Relaxed structures: Cmcm La3TaO7(110) on R-3m NaLuS2(0001)

1 cell of La3TaO7(110) on 4 of NaLuS2(0001), with [1-10] along [1-100]; the film is strained by −0.2% and −0.6% in the plane and +0.4% along its normal. The learned potential PET-MAD placed the film on the substrate, for up to three pairs of terminations. DFT then relaxed up to 6 Å on each side of the interface, with the rest of the substrate held and the rest of the film rigid, and the same atoms of each slab alone.

The interface (18 La, 12 Lu, 12 Na, 42 O, 24 S and 6 Ta atoms), relaxed in r2SCAN+rVV10:
114
Lattice="-5.7972 -3.347 0 3.8648 -6.6941 0 0 0 51.2" pbc="T T F"
Na -0.026 -6.708 6.736
Na -1.958 -3.361 6.736
S -1.94 -7.812 8.146
S 1.935 -7.807 8.105
S -3.872 -4.465 8.146
S 0.002 -4.46 8.105
Lu -0.024 -8.936 9.632
Lu -1.957 -5.589 9.632
Lu 1.946 -5.572 9.603
Lu 0.013 -2.225 9.603
S 0.012 -6.685 11.1
S 3.851 -6.701 11.106
S 1.918 -3.354 11.106
S -1.921 -3.338 11.1
Na -1.932 -7.81 12.881
Na -3.865 -4.463 12.881
Na 0 -4.463 12.881
Na -1.932 -1.116 12.881
S -1.932 -5.578 14.673
S 1.932 -5.578 14.673
S -3.865 -2.231 14.673
S 0 -2.231 14.673
Lu 0 -6.694 16.151
Lu -1.932 -3.347 16.151
Lu 1.932 -3.347 16.151
Lu 0 0 16.151
S -1.932 -7.81 17.629
S -3.865 -4.463 17.629
S 0 -4.463 17.629
S -1.932 -1.116 17.629
Na -1.932 -5.578 19.42
Na 1.932 -5.578 19.42
Na -3.865 -2.231 19.42
Na 0 -2.231 19.42
S 0.005 -6.694 21.23
S -1.935 -3.345 21.229
S 1.932 -3.346 21.202
S -0.011 -0.008 21.217
Lu -1.938 -7.816 22.67
Lu -3.877 -4.469 22.687
Lu -0.002 -4.452 22.693
Lu -1.924 -1.124 22.729
S -3.883 -2.242 24.143
S -1.952 -5.595 24.201
S 1.921 -5.542 24.154
S 0.032 -2.25 24.156
Na -5.784 -3.346 26.025
La 0.035 -6.823 26.383
Na -1.954 -3.28 26.408
La -3.862 -6.612 26.507
O 1.963 -7.698 26.76
O 0.149 -4.504 26.99
O -2.013 -7.981 27.197
O -4.214 -4.466 27.302
O -0.019 -7.021 28.84
O -2.518 -5.907 28.791
O -2.249 -3.185 29.026
La -1.415 -0.883 29.003
Ta -1.854 -7.756 29.214
Ta -3.747 -4.414 29.218
La -0.249 -4.58 29.356
O -1.129 -9.559 29.539
O 2.165 -5.122 29.531
O 0.509 -2.275 29.633
O -1.661 -7.34 31.125
O -3.385 -4.484 31.193
O 2.181 -7.646 31.351
O 0.063 -4.456 31.651
La -3.64 -2.109 31.872
La 2.16 -5.457 32.331
La 0.229 -2.111 32.332
La -1.701 -5.455 32.788
O -5.407 -3.132 32.99
O -3.667 -6.594 33.31
O 0.173 -6.909 33.517
O -2.023 -3.095 33.52
O 2.152 -5.784 35.089
O -0.377 -4.691 35.055
O -0.049 -1.964 35.092
La -5.085 -2.948 35.297
Ta 0.349 -6.503 35.464
Ta -1.583 -3.157 35.465
La 1.919 -3.368 35.633
O -1.453 -7.224 35.835
O -3.116 -4.349 35.837
O -2.787 -1.619 35.872
O 0.525 -6.095 37.41
O -1.144 -3.214 37.411
O -5.296 -3.066 37.618
O -3.557 -6.526 37.94
La -1.465 -0.853 38.141
La -1.462 -7.548 38.6
La -3.393 -4.202 38.601
La 0.474 -4.199 39.057
O -3.231 -1.876 39.259
O -1.548 -5.326 39.607
O 2.58 -5.456 39.704
O 0.157 -1.854 39.762
O -3.709 -4.036 41.389
O 1.827 -3.38 41.372
O 0.595 -5.991 41.464
La -2.91 -1.735 41.597
Ta 2.329 -5.257 41.717
Ta 0.575 -1.854 41.683
O -1.435 -8.076 41.909
O 3.081 -7.11 41.948
La -1.719 -5.578 42.01
O -0.89 -3.172 42.072
O 2.349 -5.105 43.61
O 0.749 -1.674 43.68
La -1.39 -9.393 43.965
O -3.053 -2.228 44.001
O -1.327 -5.171 44.205
La -0.996 -3.169 44.493

The strained slab of Cmcm La3TaO7(110) alone (18 La, 42 O and 6 Ta atoms), relaxed in r2SCAN+rVV10:
66
Lattice="-5.7972 -3.347 0 3.8648 -6.6941 0 0 0 32" pbc="T T F"
La 0.046 -7.027 6.963
O 1.961 -7.735 7.239
O 0.269 -4.764 7.435
La 1.795 -3.112 7.486
O -2.096 -7.787 7.774
O -3.84 -4.217 7.856
O 0.01 -7.112 9.369
La -1.366 -0.895 9.445
O -2.439 -5.835 9.508
O 0.641 -2.383 9.6
Ta -1.867 -7.731 9.784
La -0.247 -4.641 9.832
Ta -3.673 -4.269 9.757
O 2.16 -5.098 10.025
O -2.18 -3.111 9.984
O -1.176 -9.568 10.087
O -1.667 -7.36 11.698
O -3.609 -4.563 11.772
O 2.203 -7.613 11.855
O 0.04 -4.452 12.135
La -3.651 -2.111 12.411
La 2.15 -5.459 12.87
La 0.218 -2.113 12.871
La -1.712 -5.457 13.327
O -5.417 -3.135 13.529
O -3.678 -6.596 13.85
O 0.162 -6.911 14.056
O -2.034 -3.098 14.059
O 2.141 -5.786 15.628
O -0.388 -4.694 15.594
O -0.06 -1.966 15.631
La -5.095 -2.95 15.836
Ta 0.339 -6.506 16.003
Ta -1.593 -3.159 16.005
La 1.908 -3.37 16.172
O -1.464 -7.227 16.374
O -3.127 -4.352 16.376
O -2.798 -1.622 16.411
O 0.515 -6.098 17.949
O -1.155 -3.217 17.95
O -5.306 -3.068 18.157
O -3.567 -6.529 18.479
La -1.476 -0.856 18.68
La -1.472 -7.55 19.14
La -3.404 -4.204 19.14
La 0.464 -4.201 19.596
O -3.242 -1.879 19.799
O -1.558 -5.328 20.146
O 2.569 -5.459 20.243
O 0.146 -1.856 20.302
O -3.719 -4.038 21.928
O 1.816 -3.382 21.911
O 0.585 -5.993 22.003
La -2.92 -1.737 22.137
Ta 0.564 -1.857 22.222
Ta 2.319 -5.259 22.256
O -1.446 -8.078 22.448
O 3.071 -7.113 22.487
La -1.73 -5.581 22.549
O -0.901 -3.174 22.612
O 2.338 -5.107 24.149
O 0.738 -1.677 24.219
La -1.401 -9.395 24.504
O -3.063 -2.231 24.54
O -1.337 -5.173 24.744
La -1.007 -3.172 25.032

The interface (18 La, 12 Lu, 12 Na, 42 O, 24 S and 6 Ta atoms), relaxed in r2SCAN+rVV10:
114
Lattice="-5.7972 -3.347 0 3.8648 -6.6941 0 0 0 53.76" pbc="T T F"
Na -0.026 -6.708 7.343
Na -1.958 -3.361 7.343
S 1.935 -7.807 8.713
S 0.002 -4.46 8.713
S -1.94 -7.812 8.754
S -3.872 -4.465 8.754
Lu -0.024 -8.936 10.24
Lu -1.957 -5.589 10.24
Lu 1.946 -5.572 10.211
Lu 0.013 -2.225 10.211
S 0.012 -6.685 11.708
S 3.851 -6.701 11.714
S 1.918 -3.354 11.714
S -1.921 -3.338 11.708
Na -1.932 -7.81 13.489
Na -3.865 -4.463 13.489
Na 0 -4.463 13.489
Na -1.932 -1.116 13.489
S -1.932 -5.578 15.281
S 1.932 -5.578 15.281
S -3.865 -2.231 15.281
S 0 -2.231 15.281
Lu 0 -6.694 16.759
Lu -1.932 -3.347 16.759
Lu 1.932 -3.347 16.759
Lu 0 0 16.759
S -1.932 -7.81 18.237
S -3.865 -4.463 18.237
S 0 -4.463 18.237
S -1.932 -1.116 18.237
Na -1.932 -5.578 20.028
Na 1.932 -5.578 20.028
Na -3.865 -2.231 20.028
Na 0 -2.231 20.028
S 3.836 -6.692 21.826
S 1.935 -3.362 21.812
S -1.912 -3.327 21.836
S 0.02 -6.693 21.855
Lu -1.935 -7.817 23.29
Lu -3.864 -4.452 23.254
Lu 0.01 -4.452 23.304
Lu -1.927 -1.12 23.367
S -1.943 -5.593 24.737
S -0.034 -8.924 24.761
S 0.062 -2.216 24.766
S 1.922 -5.576 24.926
Na -1.758 -7.735 26.753
O -1.915 -3.334 27.033
Na -1.839 -1.228 27.044
La -0.25 -4.528 27.205
La -3.846 -4.357 27.176
O -2.122 -5.979 28.144
O 0.602 -2.599 28.065
O -1.01 -9.175 28.32
O 1.441 -7.738 29.465
O -0.118 -4.906 29.686
O -2.748 -3.811 29.695
La 2.385 -5.393 29.91
Ta -3.893 -2.256 30.031
Ta -1.984 -5.599 30.08
La -0.313 -2.41 30.174
O -1.206 -7.396 30.485
O -3.7 -6.411 30.575
O -5.472 -3.429 30.694
O -3.374 -2.257 31.943
O -1.736 -5.155 32.002
O 2.07 -5.521 32.106
O -0.051 -2.316 32.484
La 0.104 -6.647 32.71
La -3.757 -6.647 33.169
La -5.689 -3.301 33.17
La -1.821 -3.299 33.626
O -1.662 -7.67 33.828
O -3.788 -4.438 34.148
O 1.722 -7.633 34.358
O 0.053 -4.753 34.355
O 3.695 -6.502 35.93
O 2.032 -3.627 35.927
O -0.497 -2.535 35.893
La -1.34 -7.486 36.135
Ta 0.229 -4.347 36.302
Ta -1.702 -1 36.304
La -3.999 -4.558 36.471
O 0.958 -6.157 36.71
O -1.573 -5.068 36.673
O -3.236 -2.193 36.675
O 0.405 -3.939 38.248
O -1.264 -1.058 38.249
O -1.551 -7.604 38.456
O -3.677 -4.37 38.778
La 2.28 -5.391 38.979
La -1.582 -5.392 39.438
La -3.513 -2.045 39.439
La 0.354 -2.043 39.895
O 0.513 -6.414 40.097
O -3.526 -6.8 40.538
O -1.639 -3.16 40.511
O -1.935 -9.718 40.562
O -1.566 -5.674 41.988
O 0.079 -8.592 42.062
O -4.122 -4.585 42.059
Ta -3.424 -6.431 42.514
La 0.742 -6.247 42.452
Ta -5.311 -3.072 42.464
La -1.88 -3.385 42.723
O 0.553 -3.728 42.76
O -2.743 -8.252 42.946
O -1.017 -0.985 42.914
O -2.914 -5.822 44.257
O -4.891 -3.03 44.37
O 0.695 -6.998 44.784
La -1.556 -7.507 45.165
La -1.041 -0.647 45.414
O 3.089 -5.542 46.426

The strained slab of Cmcm La3TaO7(110) alone (18 La, 42 O and 6 Ta atoms), relaxed in r2SCAN+rVV10:
66
Lattice="-5.7972 -3.347 0 3.8648 -6.6941 0 0 0 33.6" pbc="T T F"
O -2.102 -4.077 6.635
La -0.418 -4.764 7.671
La -3.888 -4.386 7.929
O 0.346 -2.719 8.284
O -2.218 -5.937 8.706
O -0.866 -9.105 8.874
O -2.638 -3.724 10.142
O -0.133 -4.929 10.157
O 1.451 -7.671 10.31
La 2.405 -5.399 10.379
Ta -0.007 -8.924 10.594
Ta -1.973 -5.602 10.63
La -0.32 -2.408 10.627
O -1.246 -7.384 11.032
O -3.744 -6.346 11.007
O -5.461 -3.458 11.149
O -1.775 -5.152 12.525
O 2.066 -5.479 12.588
O -3.501 -2.319 12.553
O -0.08 -2.335 12.937
La 0.099 -6.643 13.211
La -3.762 -6.644 13.67
La -5.694 -3.298 13.671
La -1.826 -3.295 14.127
O -1.667 -7.666 14.329
O -3.792 -4.434 14.65
O 1.717 -7.63 14.859
O 0.048 -4.749 14.856
O 3.69 -6.498 16.432
O 2.027 -3.624 16.428
O -0.502 -2.531 16.394
La -1.345 -7.482 16.636
Ta 0.224 -4.344 16.803
Ta -1.707 -0.997 16.805
La -4.004 -4.555 16.972
O 0.953 -6.154 17.211
O -1.578 -5.064 17.175
O -3.241 -2.189 17.176
O 0.4 -3.935 18.749
O -1.269 -1.054 18.751
O -1.556 -7.6 18.957
O -3.682 -4.366 19.279
La 2.275 -5.387 19.481
La -1.587 -5.388 19.94
La -3.518 -2.042 19.941
La 0.349 -2.039 20.396
O 0.508 -6.41 20.599
O -3.531 -6.796 21.04
O -1.644 -3.157 21.012
O -1.94 -9.715 21.063
O -1.571 -5.67 22.489
O 0.074 -8.589 22.563
O -4.127 -4.581 22.56
Ta -3.429 -6.428 23.015
La 0.737 -6.244 22.954
Ta -5.316 -3.068 22.965
La -1.885 -3.381 23.224
O 0.548 -3.724 23.262
O -2.748 -8.248 23.447
O -1.022 -0.982 23.415
O -2.919 -5.819 24.758
O -4.896 -3.026 24.872
O 0.69 -6.994 25.285
La -1.561 -7.503 25.666
La -1.046 -0.644 25.916
O 3.084 -5.538 26.928

The interface (18 La, 12 Lu, 12 Na, 42 O, 24 S and 6 Ta atoms), relaxed in r2SCAN+rVV10:
114
Lattice="-5.7972 -3.347 0 3.8648 -6.6941 0 0 0 53.76" pbc="T T F"
Na -0.026 -6.708 7.045
Na -1.958 -3.361 7.045
S 1.935 -7.807 8.414
S 0.002 -4.46 8.414
S -1.94 -7.812 8.456
S -3.872 -4.465 8.456
Lu -0.024 -8.936 9.941
Lu -1.957 -5.589 9.941
Lu 1.946 -5.572 9.913
Lu 0.013 -2.225 9.913
S 0.012 -6.685 11.409
S 3.851 -6.701 11.415
S 1.918 -3.354 11.415
S -1.921 -3.338 11.409
Na -1.932 -7.81 13.191
Na -3.865 -4.463 13.191
Na 0 -4.463 13.191
Na -1.932 -1.116 13.191
S -1.932 -5.578 14.982
S 1.932 -5.578 14.982
S -3.865 -2.231 14.982
S 0 -2.231 14.982
Lu 0 -6.694 16.46
Lu -1.932 -3.347 16.46
Lu 1.932 -3.347 16.46
Lu 0 0 16.46
S -1.932 -7.81 17.938
S -3.865 -4.463 17.938
S 0 -4.463 17.938
S -1.932 -1.116 17.938
Na -1.932 -5.578 19.73
Na 1.932 -5.578 19.73
Na -3.865 -2.231 19.73
Na 0 -2.231 19.73
S -3.847 -6.68 21.52
S 0.01 -6.72 21.524
S -1.948 -3.327 21.533
S -0.001 -0.003 21.555
Lu 0.011 -4.466 22.944
Lu -1.934 -7.811 22.999
Lu -3.857 -4.453 23.023
Lu 1.921 -7.812 23.056
S -1.892 -5.55 24.438
S 1.926 -5.588 24.485
S -0.001 -2.239 24.455
S -0.03 -8.924 24.616
Na -2.025 -7.606 26.35
La 0.036 -4.38 26.796
Na 1.847 -7.686 26.906
O -3.812 -6.686 26.967
La -4.148 -4.632 27.032
O -2.045 -4.453 27.651
O -0.415 -2.187 27.916
O 0.842 -6.069 28.181
O -4.256 -4.728 29.6
O -2.694 -7.685 29.733
O 3.003 -6.935 29.723
La -1.896 -5.375 29.792
Ta -0.327 -2.142 29.897
Ta 1.62 -5.613 29.972
O 0.382 -3.994 30.044
La -0.587 -8.98 30.11
O -2.099 -2.847 30.297
O 0.034 -6.726 30.605
O 1.933 -5.572 31.945
O -0.13 -1.839 31.875
O -2.13 -5.384 32.107
O -0.418 -8.967 32.31
La 1.712 -3.23 32.609
La -0.216 -6.579 33.069
La -2.149 -3.231 33.068
La 3.652 -6.576 33.525
O -0.054 -4.253 33.727
O 1.685 -7.715 34.048
O -2.468 -7.564 34.257
O -4.137 -4.683 34.255
O -0.822 -9.159 35.792
O -0.494 -6.432 35.83
O -2.158 -3.558 35.826
La 0.268 -4.069 36.034
Ta -2.027 -7.625 36.203
Ta -3.96 -4.278 36.201
La 1.474 -7.836 36.37
O -3.231 -6.088 36.609
O 2.236 -5.471 36.574
O 0.035 -1.651 36.573
O -1.589 -7.683 38.149
O -3.784 -3.869 38.147
O 0.057 -4.187 38.355
O 1.796 -7.647 38.678
La -1.91 -5.321 38.879
La 1.96 -5.323 39.339
La 0.026 -1.975 39.338
La 0.03 -8.667 39.794
O -3.676 -6.345 39.997
O -1.976 -9.767 40.37
O -1.925 -3.412 40.449
O -0.315 -6.309 40.463
O 1.273 -7.912 41.933
O 0.023 -2.292 41.87
O 1.629 -5.146 42.037
La -3.503 -6.167 42.24
Ta 0.13 -6.352 42.381
Ta -1.794 -3.064 42.424
O -3.631 -3.715 42.644
La 3.633 -6.617 42.686
O -1.482 -7.55 42.804
O -1.229 -4.915 42.801
O -1.361 -2.294 44.151
O 0.618 -6.606 44.272
O -2.319 -9.285 45.081
La -1.421 -7.276 45.302
La 2.058 -7.577 45.838
O 0.074 -7.696 46.731

The strained slab of Cmcm La3TaO7(110) alone (18 La, 42 O and 6 Ta atoms), relaxed in r2SCAN+rVV10:
66
Lattice="-5.7972 -3.347 0 3.8648 -6.6941 0 0 0 34.56" pbc="T T F"
O 0.882 -2.815 6.689
La -0.245 -4.469 7.648
La -4.558 -4.674 8.157
O -2.365 -4.89 8.379
O -0.366 -2.713 9.174
O 0.715 -5.572 9.346
O -4.301 -4.733 10.642
O 2.936 -6.978 10.664
O -2.684 -7.637 10.8
La -1.835 -5.321 10.789
Ta 1.642 -5.554 11.067
Ta -0.337 -2.161 11.097
La -0.599 -8.956 11.181
O -2.124 -2.878 11.397
O 0.44 -3.936 11.526
O 0.055 -6.727 11.624
O 2 -5.608 13.032
O -0.172 -1.768 13.011
O -2.125 -5.392 13.114
O -0.409 -8.954 13.377
La 1.718 -3.231 13.688
La -0.21 -6.579 14.148
La -2.143 -3.231 14.147
La 3.657 -6.576 14.603
O -0.048 -4.254 14.806
O 1.691 -7.715 15.126
O -2.462 -7.564 15.335
O -4.131 -4.683 15.333
O -0.816 -9.16 16.871
O -0.488 -6.432 16.908
O -2.152 -3.558 16.905
La 0.273 -4.069 17.113
Ta -2.022 -7.625 17.281
Ta -3.954 -4.278 17.28
La 1.48 -7.836 17.449
O -3.226 -6.088 17.688
O 2.242 -5.471 17.653
O 0.04 -1.652 17.651
O -1.583 -7.683 19.227
O -3.779 -3.869 19.226
O 0.063 -4.187 19.434
O 1.801 -7.648 19.756
La -1.904 -5.322 19.957
La 1.965 -5.323 20.417
La 0.032 -1.975 20.416
La 0.035 -8.667 20.873
O -3.67 -6.345 21.075
O -1.97 -9.767 21.448
O -0.309 -6.309 21.541
O -1.92 -3.413 21.527
O 0.028 -2.293 22.948
O 1.278 -7.912 23.011
O 1.634 -5.146 23.115
La -3.498 -6.167 23.318
Ta 0.135 -6.353 23.46
Ta -1.788 -3.064 23.503
O -3.625 -3.716 23.722
La 3.639 -6.617 23.765
O -1.476 -7.551 23.882
O -1.223 -4.915 23.88
O -1.356 -2.295 25.23
O 0.624 -6.606 25.351
O -2.314 -9.286 26.159
La -1.415 -7.276 26.38
La 2.063 -7.578 26.917
O 0.08 -7.697 27.81
